Relaxed point defects in RbTiWO5F (Ima2)

Each is one defect in a periodic cell, named by the atoms that it adds and removes. Nearby atoms may have rearranged, and its site needn't be the most stable one. Unless it was free, the lattice is the bulk crystal's, which may come from another functional.

F in place of one O atom (F9O39Rb8Ti8W8, charge +1), loosely relaxed in r2SCAN:
72
Lattice="7.2438 0 -7.3702 7.2438 0 7.3702 7.2438 -10.1456 0" pbc="T T T"
W 10.862 -5.088 -6.658
F 12.703 -8.34 -6.489
F 9.04 -1.83 -6.483
O 11.325 -6.34 -5.147
O 10.403 -3.852 -5.13
Ti 12.67 -7.444 -4.706
Ti 9.077 -2.727 -4.7
O 14.019 -8.864 -4.16
O 7.696 -1.3 -4.185
O 10.377 -1.297 -4.185
O 11.335 -8.854 -4.139
Rb 9.042 -6.426 -3.138
Rb 12.682 -3.745 -3.085
W 7.247 -0.029 -2.989
W 10.854 -0.026 -2.979
W 10.892 -10.038 -2.831
O 16.289 -9.51 -2.838
F 12.691 -6.874 -2.799
F 9.022 -3.285 -2.788
O 5.425 -0.634 -2.805
O 14.025 -8.898 -1.461
O 18.545 -8.928 -1.454
O 7.694 -1.252 -1.471
O 10.404 -1.267 -1.482
O 3.155 -1.249 -1.457
O 11.317 -8.885 -1.431
Ti 12.782 -7.727 -0.997
Ti 9.045 -2.365 -1.01
O 6.795 -6.333 -0.569
O 11.316 -6.35 -0.502
O 14.012 -6.36 -0.46
O 10.373 -3.792 -0.469
O 14.955 -3.8 -0.47
O 7.713 -3.745 -0.36
Rb 12.667 -1.349 0.536
Rb 9.043 -8.865 0.624
Rb 16.289 -8.808 0.588
Rb 5.457 -1.387 0.565
W 7.214 -5.15 0.681
W 10.861 -5.093 0.702
W 14.488 -5.045 0.765
F 12.679 -8.345 0.882
O 9.034 -5.709 0.892
O 16.299 -5.725 0.856
O 5.446 -4.432 0.889
O 12.665 -4.426 0.852
F 9.093 -1.749 0.898
O 6.794 -6.302 2.213
O 11.309 -6.32 2.211
O 14.018 -6.332 2.22
O 14.937 -3.85 2.237
O 10.399 -3.804 2.215
F 7.686 -3.799 2.312
Ti 12.66 -7.442 2.662
Ti 9.254 -2.54 2.711
O 11.322 -8.871 3.212
O 14.003 -8.87 3.206
O 7.712 -1.296 3.185
O 10.434 -1.28 3.245
Rb 9.077 -6.428 4.238
Rb 12.659 -3.705 4.253
W 7.232 -0.018 4.385
O 16.29 -9.508 4.536
O 5.422 -0.664 4.529
F 12.64 -6.891 4.568
F 9.071 -3.268 4.556
O 14.019 -8.919 5.903
O 7.693 -1.268 5.889
Ti 12.645 -7.835 6.327
Ti 9.043 -2.372 6.341
O 11.359 -6.366 6.902
O 10.406 -3.796 6.899

F in place of one Rb atom (F9O40Rb7Ti8W8, charge -2), loosely relaxed in r2SCAN:
72
Lattice="7.2438 0 -7.3702 7.2438 0 7.3702 7.2438 -10.1456 0" pbc="T T T"
W 10.844 -5.062 -6.676
F 12.623 -8.264 -6.525
F 9.065 -1.901 -6.507
O 11.297 -6.317 -5.184
O 10.425 -3.821 -5.159
Ti 12.631 -7.417 -4.721
Ti 9.063 -2.758 -4.667
O 11.343 -8.91 -4.256
O 13.97 -8.878 -4.115
O 7.746 -1.31 -4.099
O 10.38 -1.311 -4.102
Rb 12.656 -3.723 -3.093
W 3.595 -0.025 -3.041
W 18.074 -10.143 -2.926
O 5.428 -0.693 -2.856
W 7.204 -0.032 -2.921
O 16.296 -9.523 -2.806
F 12.679 -6.834 -2.829
F 9.065 -3.273 -2.775
O 11.392 -8.896 -1.572
O 3.158 -1.283 -1.561
O 14.06 -8.888 -1.448
O 18.555 -8.893 -1.446
O 7.713 -1.229 -1.435
O 10.415 -1.23 -1.438
Rb 9.057 -7.399 -1.345
Ti 12.71 -7.753 -1.065
Ti 9.066 -2.347 -0.998
O 6.711 -6.306 -0.491
O 11.409 -6.311 -0.491
O 14.017 -6.322 -0.503
O 7.707 -3.763 -0.505
O 10.412 -3.769 -0.506
O 14.957 -3.768 -0.511
Rb 16.293 -8.738 0.646
W 7.197 -5.014 0.702
W 10.879 -5.035 0.703
W 14.476 -5.038 0.694
F 12.75 -8.265 0.845
O 16.297 -5.688 0.806
O 9.057 -5.648 0.804
O 5.415 -4.381 0.84
O 12.693 -4.383 0.841
F 9.067 -8.999 0.929
F 9.064 -1.826 0.894
Rb 4.197 -0.45 0.858
Rb 13.94 -0.443 0.855
O 6.712 -6.295 2.167
O 11.408 -6.301 2.166
O 14.068 -6.312 2.187
O 7.703 -3.858 2.227
O 10.422 -3.86 2.227
O 14.938 -3.815 2.213
Ti 12.741 -7.416 2.649
Ti 9.064 -2.745 2.652
O 14.021 -8.914 3.116
O 7.71 -1.334 3.149
O 10.422 -1.334 3.149
Rb 9.056 -7.188 3.193
O 11.388 -8.872 3.257
Rb 12.675 -3.72 4.284
W 7.199 -0.06 4.331
O 16.299 -9.569 4.42
F 12.69 -6.837 4.542
F 9.067 -3.304 4.539
O 5.433 -0.694 4.506
O 13.978 -8.9 5.801
O 7.725 -1.285 5.806
Ti 12.66 -7.757 6.306
Ti 9.066 -2.396 6.299
O 11.346 -6.33 6.867
O 10.405 -3.777 6.857

F in place of one Rb atom (F9O40Rb7Ti8W8, charge -3, atomic moments summing to 0.9 μB), loosely relaxed in r2SCAN:
72
Lattice="7.2438 0 -7.3702 7.2438 0 7.3702 7.2438 -10.1456 0" pbc="T T T"
W 10.774 -5.11 -6.616
F 12.631 -8.277 -6.52
F 9.09 -1.898 -6.516
Rb 6.777 -0.401 -6.518
O 11.322 -6.324 -5.155
O 10.416 -3.823 -5.136
Ti 12.685 -7.452 -4.714
Ti 9.048 -2.726 -4.674
O 11.343 -8.907 -4.258
O 13.971 -8.883 -4.097
O 7.755 -1.295 -4.093
O 10.384 -1.297 -4.118
Rb 12.58 -3.735 -3.013
W 3.576 -0.016 -3.047
W 18.046 -10.116 -2.937
O 16.3 -9.508 -2.797
F 12.717 -6.819 -2.837
F 9.062 -3.286 -2.796
O 5.421 -0.71 -2.841
W 7.177 -0.058 -2.85
O 11.387 -8.88 -1.582
O 3.18 -1.287 -1.569
O 18.56 -8.903 -1.455
O 10.447 -1.254 -1.468
O 14.045 -8.89 -1.447
Rb 9.055 -7.333 -1.414
O 7.75 -1.237 -1.444
Ti 12.664 -7.701 -1.055
Ti 9.157 -2.417 -0.996
O 6.699 -6.29 -0.503
O 11.423 -6.305 -0.51
O 14.041 -6.323 -0.508
O 7.701 -3.756 -0.511
O 10.402 -3.803 -0.525
O 14.976 -3.782 -0.526
Rb 16.233 -8.775 0.634
W 7.131 -4.974 0.7
W 14.402 -5.008 0.689
F 12.77 -8.269 0.831
O 9.036 -5.672 0.802
O 16.278 -5.707 0.837
W 10.808 -5.084 0.803
O 12.684 -4.362 0.81
Rb 4.219 -0.448 0.842
F 9.106 -8.965 0.889
O 5.399 -4.369 0.858
F 9.081 -1.803 0.858
O 6.729 -6.312 2.148
O 11.413 -6.303 2.14
O 14.073 -6.286 2.187
O 7.698 -3.868 2.221
O 10.423 -3.835 2.178
O 14.931 -3.789 2.193
Ti 12.828 -7.48 2.672
Ti 8.999 -2.668 2.658
O 14.033 -8.876 3.14
O 10.438 -1.327 3.133
O 11.387 -8.867 3.237
Rb 9.061 -7.185 3.2
O 7.74 -1.335 3.152
Rb 12.597 -3.729 4.252
O 16.303 -9.57 4.433
W 7.174 -0.072 4.417
F 12.626 -6.788 4.537
F 9.172 -3.366 4.518
O 5.43 -0.696 4.493
O 13.981 -8.882 5.799
O 7.743 -1.334 5.783
Ti 12.643 -7.722 6.311
Ti 9.118 -2.448 6.284
O 11.328 -6.349 6.904
O 10.423 -3.802 6.887

F in place of one Ti atom (F9O40Rb8Ti7W8, charge +1), loosely relaxed in r2SCAN:
72
Lattice="7.2438 0 -7.3702 7.2438 0 7.3702 7.2438 -10.1456 0" pbc="T T T"
F 12.712 -8.343 -6.589
F 9.111 -1.887 -6.471
W 10.894 -5.036 -6.416
O 11.315 -6.421 -5.166
O 10.356 -3.935 -5.025
Ti 12.706 -7.583 -4.74
Ti 8.946 -2.671 -4.628
O 11.446 -8.957 -4.233
O 14.087 -8.858 -4.214
O 10.501 -1.354 -4.224
O 7.808 -1.221 -4.179
W 3.63 -0.166 -3.065
O 16.43 -9.47 -2.957
Rb 9.077 -6.504 -3.005
W 10.866 -0.072 -3.005
W 14.496 -10.114 -2.921
F 12.766 -6.866 -2.894
Rb 15.996 -6.243 -2.887
Rb 12.527 -3.687 -2.795
O 5.562 -0.639 -2.772
F 8.98 -3.216 -2.727
O 14.168 -8.766 -1.552
O 10.508 -1.285 -1.556
O 11.41 -8.901 -1.541
O 18.649 -8.919 -1.531
O 3.262 -1.301 -1.498
O 7.795 -1.102 -1.448
Ti 12.69 -7.782 -1.108
Ti 9.074 -2.217 -0.818
O 11.347 -6.282 -0.688
O 6.673 -6.157 -0.692
O 13.97 -6.284 -0.464
O 14.917 -3.733 -0.456
O 18.432 -6.408 -0.44
O 3.138 -3.829 -0.376
O 10.359 -3.689 -0.357
O 7.702 -3.549 -0.15
W 10.913 -5.101 0.581
Rb 16.341 -8.731 0.668
O 9.031 -5.713 0.656
W 7.27 -5.125 0.672
W 14.519 -5.041 0.719
Rb 5.458 -1.371 0.667
Rb 12.498 -1.251 0.726
F 12.707 -8.3 0.829
O 5.363 -4.449 0.832
O 12.594 -4.386 0.844
F 9.285 -1.416 0.803
O 16.218 -5.719 0.927
Rb 9.134 -8.964 1.024
O 6.806 -6.413 2.038
O 11.056 -6.637 2.067
O 13.871 -6.22 2.264
O 14.876 -3.777 2.253
O 10.801 -5.272 2.575
O 7.331 -4.233 2.554
F 7.452 -2.757 2.556
O 14.385 -10.093 2.722
Ti 12.758 -7.543 2.653
O 11.585 -9.024 3.138
O 14.348 -8.676 3.055
O 10.775 -1.46 3.163
O 16.36 -9.672 4.397
Rb 12.58 -3.747 4.436
F 12.516 -6.858 4.471
O 5.563 -0.707 4.639
W 14.482 -10.103 4.725
F 9.173 -3.383 4.689
O 14.1 -8.738 5.819
O 7.816 -1.207 5.889
Ti 12.438 -7.573 6.342
Ti 9.229 -2.537 6.299

F in place of one Ti atom (F9O40Rb8Ti7W8, charge +3), loosely relaxed in r2SCAN:
72
Lattice="7.2438 0 -7.3702 7.2438 0 7.3702 7.2438 -10.1456 0" pbc="T T T"
F 12.785 -8.319 -6.643
W 10.835 -5.071 -6.392
F 9.143 -1.92 -6.396
O 11.321 -6.459 -5.231
O 10.372 -3.948 -5.029
Ti 12.75 -7.61 -4.785
Ti 8.929 -2.69 -4.572
O 11.448 -9.029 -4.302
O 14.087 -8.878 -4.226
O 10.506 -1.354 -4.192
O 7.795 -1.244 -4.144
W 3.668 -0.218 -3.119
O 16.439 -9.453 -2.957
Rb 9.04 -6.412 -2.999
W 10.848 -0.075 -2.98
W 14.488 -10.112 -2.898
F 12.738 -6.866 -2.947
Rb 15.939 -6.146 -2.845
Rb 12.464 -3.743 -2.774
O 5.552 -0.651 -2.751
F 9.047 -3.199 -2.679
O 11.346 -8.86 -1.641
O 18.73 -8.923 -1.553
O 14.112 -8.76 -1.565
O 3.198 -1.256 -1.508
O 10.562 -1.245 -1.525
O 7.826 -1.071 -1.44
Ti 12.619 -7.759 -1.165
Ti 9.087 -2.188 -0.774
O 11.309 -6.213 -0.709
O 6.726 -6.128 -0.73
O 18.475 -6.377 -0.503
O 13.942 -6.261 -0.478
O 3.179 -3.814 -0.407
O 14.892 -3.705 -0.364
O 10.424 -3.608 -0.3
O 7.73 -3.525 -0.176
Rb 16.433 -8.656 0.489
W 7.205 -5.08 0.649
W 10.864 -5.078 0.589
Rb 5.353 -1.435 0.577
O 9.033 -5.617 0.745
W 14.472 -5.054 0.74
F 12.526 -8.266 0.764
O 5.371 -4.456 0.834
F 9.278 -1.327 0.813
Rb 12.544 -1.28 0.811
O 16.246 -5.707 0.863
Rb 9.133 -9.013 1.049
O 12.596 -4.471 0.983
O 6.786 -6.371 2.03
O 11.014 -6.635 2.107
O 14.011 -6.411 2.236
O 14.918 -3.873 2.337
O 7.325 -4.091 2.539
F 7.786 -2.735 2.457
Ti 12.695 -7.542 2.585
O 10.804 -5.315 2.632
O 14.219 -8.934 2.812
O 6.911 -0.115 2.805
O 11.658 -9.045 3.173
O 10.822 -1.558 3.174
O 16.286 -9.798 4.238
F 12.558 -6.85 4.417
Rb 12.614 -3.778 4.503
O 5.653 -0.748 4.549
F 8.935 -3.25 4.757
W 14.587 -10.139 4.89
O 14.2 -8.646 5.744
O 7.789 -1.062 6.221
Ti 12.467 -7.525 6.298
Ti 9.248 -2.545 6.397

F in place of one Ti atom (F9O40Rb8Ti7W8, charge -1), loosely relaxed in r2SCAN:
72
Lattice="7.2438 0 -7.3702 7.2438 0 7.3702 7.2438 -10.1456 0" pbc="T T T"
F 12.657 -8.392 -6.612
F 9.106 -1.858 -6.463
W 10.742 -5.129 -6.324
O 11.383 -6.433 -5.184
O 10.394 -3.936 -5.001
Ti 12.812 -7.703 -4.746
Ti 8.9 -2.609 -4.614
O 14.103 -8.945 -4.268
O 11.448 -8.909 -4.174
O 10.507 -1.384 -4.239
O 7.769 -1.276 -4.161
W 10.865 -0.056 -3.057
O 16.424 -9.5 -2.994
W 3.595 -0.088 -2.954
F 12.84 -6.866 -2.932
Rb 8.936 -6.381 -2.941
W 14.472 -10.126 -2.774
Rb 12.508 -3.743 -2.698
F 9.009 -3.248 -2.732
O 5.547 -0.661 -2.739
O 18.625 -8.917 -1.605
O 14.204 -8.758 -1.61
O 10.55 -1.301 -1.591
O 11.45 -8.896 -1.49
O 7.846 -1.157 -1.451
O 3.27 -1.28 -1.438
Ti 12.597 -7.602 -1.075
Ti 9.213 -2.315 -0.839
O 6.675 -6.193 -0.743
O 11.414 -6.324 -0.626
O 18.464 -6.409 -0.484
O 14.1 -6.295 -0.534
O 10.418 -3.761 -0.477
O 14.971 -3.729 -0.426
O 3.208 -3.825 -0.347
O 7.753 -3.59 -0.156
O 8.991 -5.796 0.62
W 7.098 -5.096 0.645
Rb 16.228 -8.732 0.686
W 14.364 -5.015 0.721
F 12.914 -8.388 0.765
W 10.683 -5.068 0.817
O 5.374 -4.462 0.811
O 12.642 -4.422 0.812
F 9.38 -1.466 0.773
Rb 5.432 -1.397 0.791
Rb 9.184 -8.851 0.882
O 16.264 -5.745 0.935
Rb 12.449 -1.33 0.897
O 11.249 -6.618 1.972
O 6.855 -6.482 1.98
O 13.978 -6.296 2.196
O 10.457 -4.157 2.273
O 14.932 -3.834 2.252
Ti 12.673 -7.516 2.533
O 7.35 -4.329 2.582
F 7.396 -2.837 2.632
O 14.543 -10.123 2.727
O 11.557 -9.06 3.045
O 14.304 -8.746 3.177
O 10.677 -1.342 3.232
F 12.561 -6.896 4.431
Rb 8.821 -6.24 4.377
Rb 12.288 -3.707 4.44
O 16.365 -9.55 4.555
O 5.565 -0.712 4.565
W 14.474 -10.122 4.74
F 9.249 -3.432 4.726
O 7.835 -1.288 5.823
O 14.072 -8.82 5.905
Ti 12.433 -7.573 6.309
Ti 9.276 -2.598 6.353

F in place of one Ti atom (F9O40Rb8Ti7W8, charge -3), loosely relaxed in r2SCAN:
72
Lattice="7.2438 0 -7.3702 7.2438 0 7.3702 7.2438 -10.1456 0" pbc="T T T"
W 10.965 -4.939 -6.518
F 9.054 -1.826 -6.393
O 11.385 -6.327 -5.101
O 10.415 -3.909 -5.025
Ti 12.6 -7.621 -4.825
Ti 8.949 -2.687 -4.567
O 14.005 -9.01 -4.328
O 10.498 -1.416 -4.17
O 11.354 -8.863 -4.132
O 7.731 -1.372 -4.102
Rb 8.974 -6.424 -3.133
O 16.377 -9.523 -3.024
F 12.911 -6.891 -2.972
W 10.97 -0.09 -3.028
W 14.551 -10.028 -2.911
W 3.685 -0.112 -2.911
Rb 12.446 -3.926 -2.747
F 9.053 -3.28 -2.667
O 5.516 -0.621 -2.733
O 18.477 -8.751 -1.685
O 14.206 -8.77 -1.614
O 7.755 -1.191 -1.464
O 10.467 -1.188 -1.5
O 11.451 -8.833 -1.447
O 3.195 -1.194 -1.383
Ti 12.639 -7.589 -1.088
O 6.682 -6.024 -0.952
Ti 9.093 -2.224 -0.802
O 11.502 -6.221 -0.703
O 14.152 -6.268 -0.557
O 18.52 -6.315 -0.396
O 10.443 -3.645 -0.379
O 3.165 -3.698 -0.344
O 14.92 -3.664 -0.327
O 7.788 -3.574 -0.054
Rb 16.399 -8.646 0.491
O 9.081 -5.827 0.482
W 7.32 -5.248 0.543
Rb 9.198 -8.867 0.622
Rb 12.683 -1.265 0.595
F 19.527 -8.489 0.768
F 12.952 -8.377 0.764
W 14.568 -5.101 0.761
W 10.902 -4.968 0.817
O 5.474 -4.403 0.825
F 9.177 -1.342 0.813
O 16.316 -5.701 0.915
O 12.697 -4.416 0.922
Rb 5.798 -1.422 0.882
O 6.797 -6.758 1.635
O 11.257 -6.626 1.904
O 13.986 -6.324 2.175
O 10.401 -4.244 2.326
O 14.952 -3.904 2.355
Ti 12.66 -7.54 2.571
O 7.33 -4.772 2.572
F 7.37 -3.299 2.773
O 11.467 -9.061 2.997
O 7.637 -0.994 3.176
O 10.631 -1.32 3.254
O 14.061 -8.645 3.396
Rb 12.549 -3.579 4.204
Rb 9.228 -6.193 4.334
F 12.376 -6.771 4.413
W 14.607 -10.046 4.482
O 16.391 -9.421 4.646
O 5.493 -0.599 4.656
F 9.1 -3.325 4.807
O 13.973 -8.718 6.034
O 7.748 -1.121 5.992
Ti 12.533 -7.66 6.253
Ti 9.038 -2.374 6.369

F in place of one Ti atom (F9O40Rb8Ti7W8, charge +2, atomic moments summing to 0.9 μB), loosely relaxed in r2SCAN:
72
Lattice="7.2438 0 -7.3702 7.2438 0 7.3702 7.2438 -10.1456 0" pbc="T T T"
F 12.758 -8.333 -6.63
W 10.861 -5.066 -6.405
F 9.17 -1.913 -6.4
O 11.317 -6.459 -5.223
O 10.37 -3.953 -5.031
Ti 12.74 -7.61 -4.774
Ti 8.948 -2.695 -4.572
O 11.456 -9.017 -4.282
O 14.095 -8.873 -4.228
O 10.535 -1.386 -4.161
O 7.819 -1.233 -4.156
W 3.671 -0.219 -3.105
O 16.459 -9.47 -2.956
Rb 9.06 -6.444 -2.978
W 10.888 -0.078 -2.974
W 14.514 -10.109 -2.906
F 12.745 -6.863 -2.939
Rb 15.947 -6.122 -2.867
Rb 12.505 -3.703 -2.804
O 5.575 -0.641 -2.756
F 9.027 -3.208 -2.678
O 11.373 -8.871 -1.616
O 14.142 -8.746 -1.572
O 18.726 -8.93 -1.548
O 3.242 -1.282 -1.506
O 10.538 -1.244 -1.5
O 7.821 -1.067 -1.433
Ti 12.647 -7.763 -1.152
Ti 9.09 -2.176 -0.763
O 11.336 -6.224 -0.711
O 6.682 -6.131 -0.719
O 18.426 -6.408 -0.49
O 13.955 -6.26 -0.477
O 14.893 -3.697 -0.377
O 10.398 -3.617 -0.29
O 7.716 -3.526 -0.157
Rb 16.436 -8.662 0.479
W 10.877 -5.086 0.588
Rb 5.379 -1.43 0.6
O 9.028 -5.672 0.656
W 7.237 -5.09 0.661
W 14.489 -5.048 0.738
F 12.597 -8.285 0.779
O 5.348 -4.462 0.802
F 9.241 -1.349 0.847
Rb 12.568 -1.291 0.778
O 16.227 -5.711 0.894
O 12.596 -4.443 0.939
Rb 9.132 -8.991 1.055
O 6.802 -6.406 2.019
O 11.018 -6.654 2.061
O 13.948 -6.349 2.256
O 14.906 -3.837 2.324
O 7.309 -4.195 2.527
F 7.415 -2.724 2.488
Ti 12.674 -7.526 2.599
O 10.778 -5.307 2.594
O 7.041 -0.04 2.73
O 14.274 -8.857 2.9
O 11.642 -9.055 3.151
O 10.85 -1.549 3.168
O 16.317 -9.802 4.264
F 12.511 -6.85 4.43
Rb 12.615 -3.786 4.465
O 5.658 -0.737 4.611
F 8.934 -3.222 4.73
W 14.559 -10.135 4.872
O 14.187 -8.654 5.762
O 7.823 -1.055 6.199
Ti 12.454 -7.526 6.316
Ti 9.242 -2.532 6.382
O 10.382 -3.839 6.951

F in place of one Ti atom (F9O40Rb8Ti7W8, charge +4, atomic moments summing to 2.6 μB), loosely relaxed in r2SCAN:
72
Lattice="7.2438 0 -7.3702 7.2438 0 7.3702 7.2438 -10.1456 0" pbc="T T T"
F 12.795 -8.315 -6.622
W 10.757 -5.115 -6.411
F 9.176 -1.938 -6.433
O 11.327 -6.445 -5.239
O 10.366 -3.958 -5.061
Ti 12.722 -7.63 -4.758
Ti 8.933 -2.672 -4.605
O 11.444 -8.978 -4.284
O 14.105 -8.845 -4.233
O 10.516 -1.369 -4.19
O 7.803 -1.224 -4.184
Rb 9.097 -6.552 -3.056
W 3.658 -0.22 -3.11
O 16.445 -9.469 -2.959
W 10.861 -0.096 -2.975
W 14.505 -10.099 -2.927
F 12.719 -6.861 -2.935
Rb 15.931 -6.226 -2.754
O 5.565 -0.621 -2.792
Rb 5.567 -3.71 -2.734
Rb 12.336 -3.689 -2.74
F 9.005 -3.183 -2.719
O 11.364 -8.883 -1.614
O 18.704 -8.894 -1.553
O 14.128 -8.744 -1.574
O 3.232 -1.303 -1.541
O 10.517 -1.223 -1.515
O 7.792 -1.07 -1.449
Ti 12.638 -7.775 -1.16
Ti 9.035 -2.198 -0.803
O 6.822 -6.161 -0.747
O 11.219 -6.247 -0.701
O 13.875 -6.223 -0.485
O 10.41 -3.65 -0.457
O 3.203 -3.846 -0.431
O 14.918 -3.732 -0.384
O 7.742 -3.569 -0.195
Rb 16.474 -8.762 0.51
W 10.832 -5.041 0.52
W 7.187 -5.123 0.635
Rb 5.261 -1.344 0.599
W 14.424 -5.035 0.742
F 12.545 -8.246 0.79
O 16.228 -5.739 0.832
O 5.409 -4.416 0.841
F 9.235 -1.444 0.83
Rb 12.587 -1.27 0.805
Rb 9.116 -9.091 1.017
O 9.068 -5.494 0.983
O 12.548 -4.419 0.987
O 6.794 -6.334 2.038
O 11.168 -6.484 2.182
O 13.988 -6.386 2.201
O 14.915 -3.858 2.296
O 7.004 -3.962 2.522
F 7.409 -2.62 2.483
Ti 12.801 -7.644 2.632
O 10.988 -5.253 2.706
O 7.035 -0.114 2.76
O 14.321 -8.922 2.853
O 11.621 -9.022 3.147
O 10.821 -1.518 3.136
O 16.304 -9.8 4.28
F 12.66 -6.895 4.428
O 5.635 -0.72 4.589
F 8.947 -3.294 4.7
W 7.323 -0.03 4.893
O 14.2 -8.704 5.802
O 7.81 -1.135 6.183
Ti 12.495 -7.571 6.302
Ti 9.263 -2.583 6.345
O 11.314 -6.346 6.873

F in place of one W atom (F9O40Rb8Ti8W7, charge +1), loosely relaxed in r2SCAN:
72
Lattice="7.2438 0 -7.3702 7.2438 0 7.3702 7.2438 -10.1456 0" pbc="T T T"
F 12.682 -8.261 -6.716
W 10.906 -5.067 -6.719
F 9.208 -1.676 -6.392
O 11.351 -6.376 -5.329
O 10.429 -3.863 -5.106
O 13.92 -9.182 -4.759
Ti 12.687 -7.539 -4.849
O 7.336 -2.684 -4.827
Ti 9.263 -2.618 -4.605
O 11.336 -8.906 -4.362
O 10.294 -1.229 -4.069
F 13.633 -9.98 -3.574
W 10.817 -10.075 -3.07
F 12.731 -6.914 -2.992
Rb 9.02 -6.447 -2.987
W 17.808 -9.969 -2.776
O 16.271 -9.209 -2.841
Rb 5.444 -3.822 -2.752
Rb 12.608 -3.756 -2.827
F 8.998 -3.083 -2.71
O 4.518 -1.263 -1.839
O 11.56 -8.854 -1.719
O 18.646 -8.709 -1.614
O 3.159 -1.074 -1.369
O 10.328 -1.02 -1.376
Ti 12.576 -7.547 -1.092
O 14.503 -7.486 -1.015
O 7.585 -1.094 -0.997
O 14.118 -6.082 -0.875
Ti 8.843 -2.183 -0.912
O 11.372 -6.295 -0.584
O 6.831 -6.243 -0.59
O 7.763 -3.751 -0.388
O 10.497 -3.729 -0.429
O 3.249 -3.626 -0.397
O 15.008 -3.633 -0.236
F 12.621 -8.441 0.696
O 16.348 -5.679 0.734
Rb 12.581 -1.249 0.744
Rb 16.26 -8.905 0.776
Rb 9.088 -8.803 0.832
O 9.112 -5.748 0.811
W 7.241 -5.055 0.759
W 10.804 -4.99 0.776
O 12.775 -4.486 0.833
W 14.494 -5.119 0.87
O 5.491 -4.405 0.918
Rb 5.377 -1.31 0.936
F 9.184 -1.854 1.032
O 14.148 -6.577 1.88
O 6.857 -6.454 2.093
O 11.418 -6.435 2.082
O 7.834 -3.934 2.297
O 10.492 -3.935 2.289
Ti 12.558 -7.716 2.554
O 14.904 -4.109 2.558
Ti 9.084 -2.711 2.79
O 14.052 -9.03 3.069
O 11.359 -8.948 3.102
O 10.55 -1.362 3.21
O 7.785 -1.413 3.31
F 12.868 -6.871 4.348
Rb 9.067 -6.327 4.257
O 16.365 -9.491 4.409
W 7.106 -0.074 4.41
O 5.45 -0.688 4.592
F 9.128 -3.268 4.697
O 14.15 -8.799 5.758
O 7.802 -1.15 5.974
Ti 12.827 -7.638 6.189
Ti 8.976 -2.392 6.519
O 11.445 -6.152 6.684

F in place of one W atom (F9O40Rb8Ti8W7, charge -1, atomic moments summing to 1.7 μB), loosely relaxed in r2SCAN:
72
Lattice="7.2438 0 -7.3702 7.2438 0 7.3702 7.2438 -10.1456 0" pbc="T T T"
W 10.775 -5.135 -6.698
F 9.197 -1.654 -6.268
O 11.101 -6.517 -5.351
F 14.294 -9.878 -5.126
O 14.322 -8.39 -4.977
O 13.793 -6.205 -4.998
O 10.267 -4.013 -4.989
Ti 12.529 -7.568 -4.8
O 7.562 -3.739 -4.834
O 7.255 -2.44 -4.76
Ti 9.386 -2.579 -4.523
O 11.672 -9.144 -4.132
O 10.75 -1.577 -4.015
O 16.598 -9.517 -3.387
Rb 9.1 -6.526 -3.1
Rb 12.796 -3.612 -2.999
F 12.306 -6.885 -2.919
W 18.108 -10.123 -2.764
W 4.053 -0.226 -2.766
F 8.833 -2.964 -2.681
O 5.548 -1.079 -2.638
O 14.291 -8.37 -1.654
O 18.548 -8.729 -1.629
O 11.543 -9.072 -1.404
O 10.361 -1.137 -1.397
O 3.156 -1.242 -1.299
Ti 12.826 -7.726 -1.179
O 13.829 -5.954 -0.774
Ti 8.844 -2.255 -0.801
O 7.69 -1.062 -0.67
O 11.212 -6.41 -0.42
O 10.304 -3.851 -0.363
O 6.639 -6.292 -0.35
O 7.619 -3.772 -0.35
O 3.02 -3.695 -0.329
O 14.815 -3.463 -0.076
Rb 9.245 -8.812 0.518
Rb 16.169 -8.849 0.524
F 19.609 -8.376 0.719
O 16.131 -5.66 0.726
W 14.311 -5.052 0.663
Rb 12.466 -1.306 0.69
F 13.01 -8.267 0.773
W 10.735 -5.158 0.77
W 7.15 -4.983 0.95
O 5.276 -4.399 0.939
Rb 5.358 -1.217 0.884
O 8.918 -5.776 0.973
O 12.531 -4.432 1.01
F 9.397 -1.892 1.096
O 11.31 -6.602 2.212
O 14.061 -6.221 2.151
O 7.647 -3.791 2.31
O 10.302 -4.083 2.452
Ti 12.781 -7.524 2.602
Ti 9.199 -2.722 2.864
O 11.738 -9.151 3.034
O 14.313 -8.721 3.177
O 7.802 -1.263 3.207
O 10.49 -1.511 3.441
Rb 8.909 -6.708 4.175
W 14.74 -10.052 4.367
F 12.803 -6.837 4.488
O 5.567 -0.479 4.513
O 16.464 -9.521 4.566
Rb 12.375 -3.924 4.724
F 8.898 -3.261 4.778
O 14.141 -8.732 5.873
O 7.691 -1.113 5.965
Ti 12.825 -7.656 6.306
Ti 8.988 -2.253 6.526
O 11.255 -6.196 6.689
